Relaxed crystal structures

KMgCl3 (Pnma), relaxed in r2SCAN:
{"group": "Pnma", "cell": {"a": 7.016, "b": 9.9, "c": 6.936}, "sites": [["K", "4c", 0.0436, 0.25, 0.4894], ["Mg", "4a", 0, 0, 0], ["Cl", "4c", 0.4944, 0.25, 0.5588], ["Cl", "8d", 0.2114, 0.5299, 0.7109]]}

KCl (Fm-3m), relaxed in r2SCAN:
{"group": "Fm-3m", "cell": {"a": 6.293}, "sites": [["K", "4a", 0, 0, 0], ["Cl", "4b", 0.5, 0.5, 0.5]]}
